Relaxed structures from a DFT study of As on Si's site at the 30° Shockley partial in Si (Fd-3m)

They can include metastable forms and reference structures, such as a clean host or a free molecule. Learned potentials proposed many of the starting structures, and made any amorphous part.

The defect in the dipole's cell (AsSi575, charge +1), relaxed in r2SCAN:
576
Lattice="20.5541 -18.8822 0.9265 19.5229 18.8822 -0.7957 0 0 15.3992" pbc="T T T"
Si 11.993 9.028 -0.319
Si 27.567 9.824 -0.265
Si 16.499 5.888 -0.151
Si 25.38 6.672 -0.177
Si 25.362 9.021 -0.185
Si 14.233 9.808 -0.203
Si 14.261 12.176 -0.182
Si 16.55 3.532 -0.085
Si 23.223 3.531 -0.074
Si 23.171 5.883 -0.125
Si 18.725 6.667 -0.123
Si 18.707 9.023 -0.139
Si 20.93 9.806 -0.134
Si 20.94 12.162 -0.105
Si 23.159 12.948 -0.132
Si 16.503 12.95 -0.116
Si 23.194 15.304 -0.066
Si 21.016 2.74 -0.047
Si 16.562 15.309 -0.043
Si 18.804 16.105 -0.017
Si 12.379 -0.411 0.14
Si 18.914 -0.398 0.082
Si 14.551 0.389 0.067
Si 21.119 0.387 0.062
Si 25.756 -2.748 0.25
Si 12.422 -2.778 0.266
Si 28.088 -6.66 0.401
Si 10.289 -6.035 0.435
Si 10.284 -3.726 0.436
Si 30.323 -3.446 0.436
Si 30.325 -5.84 0.503
Si 8.049 -6.726 0.556
Si 5.877 -2.774 0.671
Si 32.593 -2.73 0.832
Si 5.951 -0.393 0.849
Si 3.787 0.409 0.941
Si 39.553 -0.409 1.067
Si 37.363 0.4 1.118
Si 4.065 2.763 1.162
Si 6.333 3.529 1.243
Si 32.891 -0.393 1.284
Si 6.377 5.894 1.319
Si 33.134 3.606 1.43
Si 33.133 5.951 1.48
Si 8.626 6.647 1.518
Si 30.904 2.938 1.648
Si 28.698 6.718 1.609
Si 28.689 9.057 1.632
Si 10.876 9.838 1.578
Si 9.185 -0.625 1.716
Si 10.949 2.694 1.68
Si 13.136 5.879 1.68
Si 26.502 5.901 1.737
Si 15.357 9.029 1.736
Si 24.253 9.799 1.75
Si 13.173 3.516 1.761
Si 26.539 3.549 1.786
Si 19.841 5.881 1.811
Si 15.367 6.667 1.758
Si 22.058 6.664 1.8
Si 22.037 9.017 1.787
Si 17.59 9.808 1.783
Si 24.254 12.148 1.775
Si 17.609 12.167 1.812
Si 19.838 12.952 1.829
Si 28.78 -0.397 1.943
Si 24.478 0.392 1.94
Si 17.678 2.744 1.862
Si 24.344 2.745 1.852
Si 19.895 3.526 1.867
Si 19.888 15.309 1.901
Si 22.113 16.106 1.883
Si 15.596 -0.4 2.042
Si 22.272 -0.402 1.978
Si 11.245 0.367 2.037
Si 17.801 0.391 2.004
Si 17.969 -16.114 2.094
Si 20.194 -15.318 2.078
Si 20.242 -12.96 2.15
Si 20.176 -3.536 2.113
Si 15.725 -2.753 2.128
Si 22.394 -2.754 2.118
Si 15.825 -12.158 2.204
Si 22.473 -12.177 2.167
Si 15.822 -9.808 2.229
Si 22.488 -9.817 2.196
Si 18.039 -9.026 2.192
Si 24.722 -9.039 2.244
Si 18.015 -6.673 2.179
Si 24.71 -6.676 2.222
Si 13.571 -5.905 2.242
Si 20.233 -5.89 2.17
Si 13.527 -3.552 2.192
Si 26.898 -3.524 2.218
Si 11.388 -9.063 2.348
Si 26.943 -5.89 2.3
Si 9.169 -2.884 2.328
Si 29.134 -2.717 2.304
As 30.889 0.621 2.265
Si 29.201 -9.853 2.402
Si 11.376 -6.725 2.371
Si 31.452 -6.662 2.462
Si 6.943 -5.957 2.5
Si 6.961 -3.618 2.546
Si 33.701 -5.911 2.66
Si 33.749 -3.546 2.74
Si 7.256 0.365 2.697
Si 36.017 -2.779 2.817
Si 2.717 -0.407 2.859
Si 0.526 0.399 2.912
Si 36.3 -0.424 3.037
Si 34.143 0.396 3.146
Si 7.477 2.705 3.151
Si 34.209 2.775 3.315
Si 32.031 6.721 3.425
Si 9.747 3.432 3.536
Si 9.752 5.824 3.477
Si 29.791 6.034 3.544
Si 11.993 9.029 3.532
Si 29.777 3.722 3.555
Si 11.988 6.648 3.578
Si 14.231 9.812 3.649
Si 27.581 9.811 3.585
Si 14.317 2.736 3.728
Si 27.64 2.778 3.714
Si 16.494 5.883 3.7
Si 23.18 5.883 3.723
Si 18.72 6.665 3.727
Si 25.39 6.676 3.671
Si 18.706 9.022 3.711
Si 25.368 9.026 3.664
Si 20.93 9.807 3.715
Si 14.255 12.181 3.675
Si 20.946 12.164 3.742
Si 16.497 12.952 3.74
Si 23.168 12.95 3.716
Si 21.024 2.742 3.801
Si 16.542 3.526 3.767
Si 23.231 3.53 3.776
Si 16.55 15.311 3.819
Si 23.215 15.308 3.779
Si 18.79 16.105 3.839
Si 18.955 -0.396 3.919
Si 25.519 -0.404 3.914
Si 14.438 0.386 3.949
Si 21.159 0.389 3.899
Si 27.69 0.414 3.852
Si 21.277 -16.115 3.996
Si 16.894 -15.309 4.044
Si 23.52 -15.322 4.021
Si 19.056 -2.749 4.027
Si 12.225 -0.428 4.047
Si 16.921 -12.953 4.112
Si 23.577 -12.962 4.095
Si 19.141 -12.17 4.084
Si 19.147 -9.813 4.114
Si 21.371 -9.033 4.118
Si 21.35 -6.676 4.103
Si 16.903 -5.891 4.105
Si 23.576 -5.899 4.132
Si 16.848 -3.539 4.052
Si 23.522 -3.543 4.066
Si 12.415 -2.774 4.123
Si 25.743 -2.749 4.108
Si 25.819 -12.188 4.161
Si 12.51 -9.829 4.244
Si 25.844 -9.821 4.183
Si 14.715 -9.027 4.164
Si 14.693 -6.678 4.155
Si 28.084 -9.042 4.299
Si 28.092 -6.662 4.252
Si 10.245 -5.914 4.293
Si 30.331 -5.849 4.35
Si 10.225 -3.553 4.3
Si 30.347 -3.46 4.295
Si 8.046 -6.725 4.407
Si 5.918 -2.793 4.513
Si 6.131 -0.431 4.636
Si 32.631 -2.747 4.661
Si 3.924 0.391 4.745
Si 30.943 0.619 4.804
Si 32.995 -0.417 5.025
Si 39.494 -0.409 4.956
Si 37.301 0.397 5.024
Si 4.084 2.755 5.002
Si 6.346 3.519 5.077
Si 6.385 5.887 5.16
Si 33.143 3.624 5.258
Si 33.144 5.961 5.327
Si 30.94 2.888 5.38
Si 8.631 6.645 5.363
Si 10.875 9.839 5.429
Si 10.921 2.68 5.545
Si 13.126 5.869 5.533
Si 28.695 6.723 5.509
Si 28.689 9.06 5.504
Si 13.158 3.501 5.616
Si 26.534 3.552 5.643
Si 26.498 5.903 5.594
Si 15.36 6.66 5.609
Si 22.06 6.664 5.647
Si 15.356 9.023 5.584
Si 22.037 9.016 5.636
Si 17.589 9.803 5.632
Si 24.252 9.797 5.6
Si 24.25 12.145 5.629
Si 28.972 -0.37 5.702
Si 17.683 2.745 5.709
Si 24.339 2.746 5.71
Si 19.898 3.528 5.715
Si 19.844 5.882 5.658
Si 17.612 12.162 5.659
Si 19.842 12.95 5.676
Si 19.896 15.308 5.744
Si 22.123 16.106 5.723
Si 15.631 -0.4 5.846
Si 17.827 0.393 5.824
Si 24.441 0.393 5.836
Si 20.186 -15.317 5.935
Si 22.245 -0.403 5.855
Si 17.957 -16.115 5.956
Si 20.237 -12.96 6.004
Si 22.467 -12.173 6.02
Si 22.487 -9.814 6.047
Si 18.041 -9.023 6.044
Si 18.014 -6.671 6.033
Si 20.231 -5.891 6.022
Si 13.533 -3.555 6.041
Si 20.174 -3.537 5.965
Si 15.731 -2.754 5.97
Si 22.39 -2.755 5.972
Si 11.089 0.348 5.987
Si 15.832 -12.15 6.051
Si 15.825 -9.802 6.08
Si 24.721 -9.035 6.095
Si 24.714 -6.672 6.072
Si 13.576 -5.907 6.085
Si 26.949 -5.883 6.147
Si 26.914 -3.515 6.066
Si 29.153 -2.701 6.139
Si 11.389 -9.066 6.174
Si 11.38 -6.729 6.172
Si 29.201 -9.854 6.251
Si 31.447 -6.66 6.318
Si 9.143 -2.874 6.306
Si 6.936 -5.96 6.354
Si 6.943 -3.623 6.425
Si 33.692 -5.903 6.52
Si 33.734 -3.536 6.608
Si 35.995 -2.767 6.677
Si 2.778 -0.406 6.656
Si 0.585 0.398 6.721
Si 7.09 0.393 6.651
Si 36.15 -0.403 6.931
Si 9.14 -0.622 6.961
Si 33.942 0.425 7.045
Si 7.448 2.723 7.021
Si 34.162 2.786 7.169
Si 9.745 5.829 7.331
Si 32.032 6.721 7.274
Si 9.732 3.441 7.393
Si 29.844 3.551 7.388
Si 29.833 5.912 7.388
Si 11.983 6.648 7.429
Si 11.993 9.028 7.381
Si 27.567 9.824 7.435
Si 16.499 5.888 7.549
Si 25.381 6.672 7.525
Si 25.362 9.021 7.515
Si 14.233 9.808 7.497
Si 14.26 12.175 7.52
Si 27.84 0.424 7.641
Si 14.33 2.736 7.574
Si 27.656 2.768 7.557
Si 16.55 3.532 7.615
Si 23.224 3.531 7.628
Si 23.171 5.883 7.574
Si 18.725 6.667 7.577
Si 18.707 9.023 7.562
Si 20.93 9.806 7.566
Si 20.94 12.162 7.595
Si 23.159 12.948 7.568
Si 16.502 12.951 7.584
Si 23.194 15.304 7.634
Si 25.631 -0.399 7.733
Si 21.017 2.74 7.653
Si 16.561 15.31 7.658
Si 18.802 16.105 7.682
Si 21.29 -16.116 7.839
Si 12.379 -0.411 7.84
Si 18.914 -0.398 7.781
Si 14.551 0.389 7.767
Si 21.119 0.387 7.761
Si 16.865 -15.315 7.899
Si 23.531 -15.324 7.861
Si 23.582 -12.965 7.939
Si 19.134 -12.172 7.937
Si 16.84 -3.536 7.904
Si 23.53 -3.537 7.914
Si 19.048 -2.751 7.879
Si 16.911 -12.957 7.964
Si 25.824 -12.195 8.005
Si 19.147 -9.815 7.964
Si 25.845 -9.825 8.03
Si 14.709 -9.03 8.015
Si 21.371 -9.032 7.969
Si 14.683 -6.681 8.008
Si 21.354 -6.675 7.953
Si 16.894 -5.89 7.957
Si 23.581 -5.895 7.98
Si 12.422 -2.778 7.965
Si 25.756 -2.748 7.954
Si 12.495 -9.815 8.095
Si 28.083 -9.043 8.148
Si 28.088 -6.662 8.103
Si 10.289 -6.035 8.135
Si 10.284 -3.726 8.136
Si 30.331 -3.448 8.148
Si 30.323 -5.84 8.203
Si 8.049 -6.726 8.255
Si 5.877 -2.775 8.371
Si 32.6 -2.718 8.529
Si 5.95 -0.393 8.549
Si 3.786 0.409 8.641
Si 39.549 -0.409 8.765
Si 37.358 0.398 8.818
Si 4.064 2.763 8.862
Si 6.332 3.529 8.943
Si 32.819 -0.378 8.981
Si 6.377 5.894 9.018
Si 33.116 3.613 9.133
Si 33.136 5.951 9.18
Si 8.626 6.647 9.217
Si 28.699 6.72 9.31
Si 28.689 9.058 9.331
Si 10.875 9.839 9.278
Si 9.185 -0.625 9.416
Si 10.949 2.694 9.38
Si 30.909 2.875 9.351
Si 13.136 5.879 9.38
Si 26.504 5.898 9.437
Si 15.357 9.03 9.437
Si 24.254 9.799 9.45
Si 13.173 3.516 9.461
Si 26.544 3.546 9.489
Si 19.842 5.88 9.51
Si 15.366 6.668 9.458
Si 22.059 6.664 9.5
Si 22.038 9.016 9.487
Si 17.589 9.809 9.483
Si 24.255 12.148 9.475
Si 17.608 12.168 9.512
Si 19.837 12.952 9.529
Si 28.831 -0.381 9.643
Si 24.476 0.391 9.64
Si 17.679 2.744 9.562
Si 24.348 2.745 9.552
Si 19.896 3.526 9.568
Si 19.887 15.309 9.6
Si 22.113 16.106 9.583
Si 15.597 -0.4 9.741
Si 22.272 -0.402 9.677
Si 11.245 0.367 9.736
Si 17.803 0.391 9.704
Si 17.966 -16.115 9.795
Si 20.191 -15.319 9.777
Si 20.241 -12.962 9.85
Si 20.177 -3.535 9.812
Si 15.726 -2.753 9.828
Si 22.395 -2.754 9.818
Si 15.825 -12.154 9.904
Si 22.471 -12.179 9.867
Si 15.824 -9.805 9.929
Si 22.487 -9.819 9.896
Si 18.04 -9.024 9.892
Si 24.719 -9.041 9.943
Si 18.016 -6.672 9.879
Si 24.708 -6.68 9.922
Si 13.571 -5.904 9.942
Si 20.233 -5.89 9.869
Si 13.527 -3.551 9.892
Si 26.9 -3.529 9.919
Si 11.388 -9.062 10.048
Si 26.939 -5.892 10
Si 9.169 -2.885 10.027
Si 29.124 -2.707 9.999
Si 30.89 0.614 9.956
Si 29.2 -9.853 10.101
Si 11.376 -6.725 10.071
Si 31.451 -6.661 10.162
Si 6.943 -5.958 10.2
Si 6.961 -3.619 10.246
Si 33.7 -5.908 10.36
Si 33.747 -3.543 10.435
Si 7.255 0.364 10.397
Si 36.014 -2.775 10.516
Si 2.714 -0.407 10.559
Si 0.522 0.399 10.611
Si 36.29 -0.42 10.736
Si 34.128 0.385 10.825
Si 7.477 2.705 10.851
Si 34.202 2.765 11.005
Si 32.028 6.721 11.122
Si 9.747 3.432 11.236
Si 29.789 3.72 11.239
Si 9.752 5.824 11.177
Si 29.789 6.028 11.243
Si 11.993 9.03 11.232
Si 11.987 6.648 11.277
Si 27.583 9.808 11.285
Si 14.317 2.736 11.428
Si 27.653 2.769 11.412
Si 16.494 5.883 11.399
Si 23.182 5.882 11.422
Si 18.72 6.665 11.427
Si 25.392 6.675 11.37
Si 18.706 9.022 11.41
Si 25.369 9.024 11.364
Si 14.23 9.814 11.35
Si 20.93 9.807 11.415
Si 14.253 12.184 11.374
Si 20.946 12.164 11.442
Si 23.168 12.95 11.416
Si 16.496 12.953 11.44
Si 27.693 0.403 11.536
Si 21.025 2.741 11.501
Si 16.543 3.526 11.466
Si 23.233 3.529 11.475
Si 16.549 15.313 11.516
Si 23.215 15.308 11.479
Si 18.788 16.105 11.539
Si 18.957 -0.396 11.62
Si 25.523 -0.401 11.612
Si 14.439 0.386 11.648
Si 21.162 0.389 11.6
Si 21.276 -16.116 11.695
Si 16.885 -15.311 11.743
Si 23.518 -15.322 11.721
Si 19.057 -2.749 11.727
Si 12.226 -0.429 11.746
Si 16.92 -12.956 11.81
Si 23.576 -12.963 11.795
Si 19.139 -12.171 11.784
Si 19.146 -9.814 11.813
Si 21.37 -9.033 11.818
Si 21.35 -6.677 11.803
Si 16.904 -5.891 11.805
Si 23.575 -5.899 11.831
Si 16.849 -3.538 11.752
Si 23.523 -3.543 11.765
Si 12.415 -2.775 11.823
Si 25.742 -2.748 11.804
Si 25.818 -12.189 11.86
Si 12.51 -9.831 11.944
Si 25.843 -9.821 11.882
Si 14.715 -9.026 11.864
Si 14.694 -6.678 11.855
Si 28.083 -9.042 11.998
Si 28.091 -6.662 11.95
Si 10.245 -5.915 11.992
Si 30.33 -5.844 12.047
Si 10.225 -3.554 11.999
Si 30.344 -3.456 11.984
Si 8.047 -6.727 12.107
Si 5.918 -2.793 12.213
Si 6.131 -0.431 12.335
Si 32.627 -2.737 12.354
Si 3.923 0.391 12.444
Si 30.935 0.61 12.41
Si 32.983 -0.408 12.716
Si 39.491 -0.409 12.658
Si 37.298 0.398 12.719
Si 4.083 2.755 12.701
Si 6.346 3.519 12.776
Si 33.134 3.62 12.947
Si 6.385 5.887 12.859
Si 33.143 5.955 13.021
Si 30.938 2.862 13.062
Si 8.631 6.645 13.063
Si 10.874 9.841 13.129
Si 10.921 2.68 13.244
Si 13.126 5.869 13.233
Si 28.696 6.72 13.206
Si 28.69 9.058 13.207
Si 13.158 3.501 13.315
Si 26.537 3.549 13.333
Si 26.499 5.901 13.294
Si 15.36 6.66 13.308
Si 22.06 6.664 13.345
Si 15.356 9.023 13.284
Si 22.037 9.016 13.335
Si 17.589 9.803 13.332
Si 24.252 9.797 13.299
Si 24.25 12.145 13.329
Si 28.99 -0.362 13.383
Si 17.683 2.745 13.408
Si 24.342 2.745 13.41
Si 19.899 3.527 13.414
Si 19.844 5.881 13.357
Si 17.612 12.163 13.358
Si 19.842 12.95 13.375
Si 19.896 15.308 13.442
Si 22.123 16.106 13.423
Si 15.632 -0.4 13.546
Si 17.828 0.393 13.524
Si 24.446 0.392 13.534
Si 20.185 -15.318 13.634
Si 22.249 -0.403 13.558
Si 17.957 -16.115 13.652
Si 20.237 -12.96 13.703
Si 15.83 -12.151 13.748
Si 22.467 -12.173 13.72
Si 22.487 -9.814 13.747
Si 18.04 -9.024 13.743
Si 18.014 -6.671 13.733
Si 20.231 -5.891 13.722
Si 13.534 -3.555 13.74
Si 20.174 -3.537 13.665
Si 15.731 -2.754 13.669
Si 22.391 -2.755 13.671
Si 11.089 0.348 13.686
Si 15.825 -9.803 13.779
Si 24.721 -9.035 13.795
Si 24.714 -6.672 13.77
Si 13.576 -5.908 13.785
Si 26.949 -5.882 13.845
Si 26.915 -3.514 13.762
Si 29.15 -2.692 13.828
Si 29.202 -9.854 13.95
Si 11.389 -9.067 13.873
Si 11.38 -6.73 13.872
Si 31.446 -6.658 14.015
Si 9.143 -2.874 14.005
Si 6.936 -5.96 14.054
Si 6.943 -3.623 14.124
Si 33.691 -5.898 14.221
Si 33.733 -3.527 14.298
Si 35.996 -2.767 14.377
Si 2.778 -0.406 14.356
Si 0.585 0.399 14.421
Si 7.09 0.393 14.35
Si 36.158 -0.405 14.636
Si 9.14 -0.622 14.66
Si 33.949 0.432 14.718
Si 7.448 2.723 14.721
Si 34.165 2.79 14.854
Si 9.745 5.829 15.03
Si 32.033 6.718 14.969
Si 9.732 3.441 15.092
Si 29.84 3.542 15.058
Si 29.834 5.909 15.089
Si 11.984 6.648 15.128
Si 27.85 0.427 15.315
Si 14.33 2.736 15.274
Si 27.651 2.771 15.255
Si 25.636 -0.399 15.435
Si 21.291 -16.115 15.538
Si 16.869 -15.314 15.597
Si 23.531 -15.323 15.561
Si 23.582 -12.964 15.638
Si 19.134 -12.172 15.636
Si 16.84 -3.537 15.604
Si 23.529 -3.537 15.613
Si 19.048 -2.751 15.579
Si 16.911 -12.957 15.661
Si 25.825 -12.193 15.705
Si 19.147 -9.815 15.664
Si 25.846 -9.824 15.729
Si 14.709 -9.032 15.714
Si 21.371 -9.032 15.668
Si 14.683 -6.682 15.708
Si 21.355 -6.674 15.652
Si 16.893 -5.891 15.657
Si 23.582 -5.894 15.68
Si 12.495 -9.817 15.795
Si 28.084 -9.042 15.847
